Relaxed crystal structures

Ba3Lu4O9 (R32), relaxed in r2SCAN0:
{"group": "R32", "cell": {"a": 5.985, "c": 24.867}, "sites": [["Ba", "3a", 0, 0, 0], ["Ba", "6c", 0, 0, 0.418], ["Lu", "6c", 0, 0, 0.1571], ["Lu", "6c", 0, 0, 0.2819], ["O", "9d", 0.5507, 0, 0], ["O", "18f", 0.0127, 0.4597, 0.4437]]}

Ba4Pt3O9 (P1), relaxed in r2SCAN0:
{"group": "P1", "cell": {"a": 8.529, "b": 10.028, "c": 10.076, "alpha": 119.45, "beta": 90.05, "gamma": 90.03}, "sites": [["Ba", "1a", 0, 0, 0], ["Ba", "1a", 0.0002, 0.3581, 0.7052], ["Ba", "1a", 0.006, 0.7064, 0.3468], ["Ba", "1a", 0.2498, 0.6872, 0.6782], ["Ba", "1a", 0.2515, 0.0133, 0.3423], ["Ba", "1a", 0.2548, 0.3435, 0.015], ["Ba", "1a", 0.4998, 0.0089, 0.0296], ["Ba", "1a", 0.502, 0.6766, 0.3387], ["Ba", "1a", 0.5036, 0.3819, 0.6809], ["Ba", "1a", 0.7516, 0.038, 0.3672], ["Ba", "1a", 0.7514, 0.6892, 0.6657], ["Ba", "1a", 0.7548, 0.3231, 0.018], ["Pt", "1a", 0.0904, 0.6792, 0.0038], ["Pt", "1a", 0.1711, 0.0162, 0.6713], ["Pt", "1a", 0.3324, 0.3385, 0.3371], ["Pt", "1a", 0.4127, 0.6801, 0.0049], ["Pt", "1a", 0.5094, 0.0916, 0.7508], ["Pt", "1a", 0.6558, 0.3407, 0.3402], ["Pt", "1a", 0.7513, 0.6816, 0.0841], ["Pt", "1a", 0.8478, 0.0175, 0.6731], ["Pt", "1a", 0.9942, 0.4177, 0.4135], ["O", "1a", 0.0084, 0.8684, 0.6684], ["O", "1a", 0.0086, 0.0332, 0.5322], ["O", "1a", 0.011, 0.1686, 0.8369], ["O", "1a", 0.1764, 0.4791, 0.326], ["O", "1a", 0.18, 0.3462, 0.4902], ["O", "1a", 0.2195, 0.1658, 0.1733], ["O", "1a", 0.2504, 0.8267, 0.0082], ["O", "1a", 0.2522, 0.5316, 0.8609], ["O", "1a", 0.2531, 0.6748, 0.1567], ["O", "1a", 0.2837, 0.8525, 0.4995], ["O", "1a", 0.3253, 0.0071, 0.8136], ["O", "1a", 0.3255, 0.1698, 0.68], ["O", "1a", 0.494, 0.2, 0.3565], ["O", "1a", 0.4945, 0.5031, 0.4872], ["O", "1a", 0.4958, 0.3367, 0.1898], ["O", "1a", 0.5263, 0.6901, 0.838], ["O", "1a", 0.5633, 0.8277, 0.1613], ["O", "1a", 0.5685, 0.5317, 0.0077], ["O", "1a", 0.6947, 0.0087, 0.818], ["O", "1a", 0.6959, 0.1768, 0.6875], ["O", "1a", 0.7301, 0.8545, 0.5015], ["O", "1a", 0.7733, 0.1646, 0.1789], ["O", "1a", 0.8064, 0.3568, 0.5004], ["O", "1a", 0.81, 0.4861, 0.3329], ["O", "1a", 0.9352, 0.5331, 0.0115], ["O", "1a", 0.9387, 0.8307, 0.1547], ["O", "1a", 0.9763, 0.6791, 0.833]]}

Ca3Ga4O9 (Cmm2), relaxed in r2SCAN0:
{"group": "Cmm2", "cell": {"a": 14.285, "b": 16.708, "c": 5.287}, "sites": [["Ca", "2a", 0, 0, 0], ["Ca", "4d", 0.2398, 0, 0.0503], ["Ca", "4e", 0, 0.4023, 0.0952], ["Ca", "8f", 0.1295, 0.2097, 0.038], ["Ga", "4d", 0.3878, 0, 0.6122], ["Ga", "4e", 0, 0.2622, 0.5312], ["Ga", "8f", 0.1086, 0.0941, 0.514], ["Ga", "8f", 0.2006, 0.3344, 0.5643], ["O", "2b", 0, 0.5, 0.778], ["O", "4c", 0.25, 0.25, 0.7589], ["O", "4d", 0.1018, 0, 0.3447], ["O", "4d", 0.3914, 0, 0.2737], ["O", "4e", 0, 0.1541, 0.4068], ["O", "4e", 0, 0.2716, 0.8674], ["O", "8f", 0.1007, 0.3043, 0.3663], ["O", "8f", 0.1133, 0.09, 0.8489], ["O", "8f", 0.1699, 0.4149, 0.7748], ["O", "8f", 0.2065, 0.1397, 0.3431]]}

Sr3Ga4O9 (P-1), relaxed in r2SCAN0:
{"group": "P-1", "cell": {"a": 6.723, "b": 7.999, "c": 9.676, "alpha": 85.08, "beta": 72.5, "gamma": 74.41}, "sites": [["Sr", "2i", 0.0586, 0.0518, 0.1894], ["Sr", "2i", 0.1855, 0.5684, 0.1775], ["Sr", "2i", 0.3133, 0.2143, 0.4597], ["Ga", "2i", 0.2518, 0.7488, 0.4438], ["Ga", "2i", 0.3348, 0.5512, 0.7345], ["Ga", "2i", 0.3904, 0.1706, 0.8004], ["Ga", "2i", 0.4384, 0.8052, 0.9198], ["O", "2i", 0.0206, 0.8161, 0.3769], ["O", "2i", 0.2061, 0.3731, 0.7651], ["O", "2i", 0.2166, 0.7388, 0.6384], ["O", "2i", 0.2444, 0.0142, 0.8976], ["O", "2i", 0.2933, 0.2415, 0.2022], ["O", "2i", 0.3038, 0.6352, 0.9122], ["O", "2i", 0.3789, 0.523, 0.3704], ["O", "2i", 0.4117, 0.8018, 0.1141], ["O", "2i", 0.4375, 0.8955, 0.385]]}

Ba3Ga4O9 (P-1), relaxed in r2SCAN0:
{"group": "P-1", "cell": {"a": 7.003, "b": 8.25, "c": 9.92, "alpha": 85.28, "beta": 73.91, "gamma": 73.82}, "sites": [["Ba", "2i", 0.0522, 0.0559, 0.1891], ["Ba", "2i", 0.1782, 0.564, 0.1593], ["Ba", "2i", 0.2977, 0.218, 0.4647], ["Ga", "2i", 0.2593, 0.7323, 0.4336], ["Ga", "2i", 0.3331, 0.5576, 0.7296], ["Ga", "2i", 0.4071, 0.1798, 0.8028], ["Ga", "2i", 0.4358, 0.8167, 0.9134], ["O", "2i", 0.0348, 0.7997, 0.3667], ["O", "2i", 0.1967, 0.7167, 0.6245], ["O", "2i", 0.2224, 0.3782, 0.7757], ["O", "2i", 0.2658, 0.0274, 0.888], ["O", "2i", 0.2873, 0.6706, 0.8926], ["O", "2i", 0.3053, 0.2352, 0.1968], ["O", "2i", 0.3917, 0.5163, 0.3605], ["O", "2i", 0.4129, 0.7943, 0.1027], ["O", "2i", 0.4283, 0.8792, 0.3786]]}

Sr3Ga4O9 (Cmm2), relaxed in r2SCAN0:
{"group": "Cmm2", "cell": {"a": 14.603, "b": 17.093, "c": 5.513}, "sites": [["Sr", "2a", 0, 0, 0.005], ["Sr", "4d", 0.2416, 0, 0.0641], ["Sr", "4e", 0, 0.4004, 0.1003], ["Sr", "8f", 0.1328, 0.2107, 0.0431], ["Ga", "4d", 0.389, 0, 0.6177], ["Ga", "4e", 0, 0.2603, 0.5408], ["Ga", "8f", 0.1092, 0.0934, 0.5231], ["Ga", "8f", 0.1997, 0.3354, 0.5685], ["O", "2b", 0, 0.5, 0.7717], ["O", "4c", 0.25, 0.25, 0.7411], ["O", "4d", 0.1003, 0, 0.3667], ["O", "4d", 0.3909, 0, 0.2926], ["O", "4e", 0, 0.1526, 0.4263], ["O", "4e", 0, 0.2703, 0.8629], ["O", "8f", 0.1001, 0.3024, 0.3877], ["O", "8f", 0.1164, 0.09, 0.8439], ["O", "8f", 0.1655, 0.4139, 0.7705], ["O", "8f", 0.2083, 0.1355, 0.3611]]}
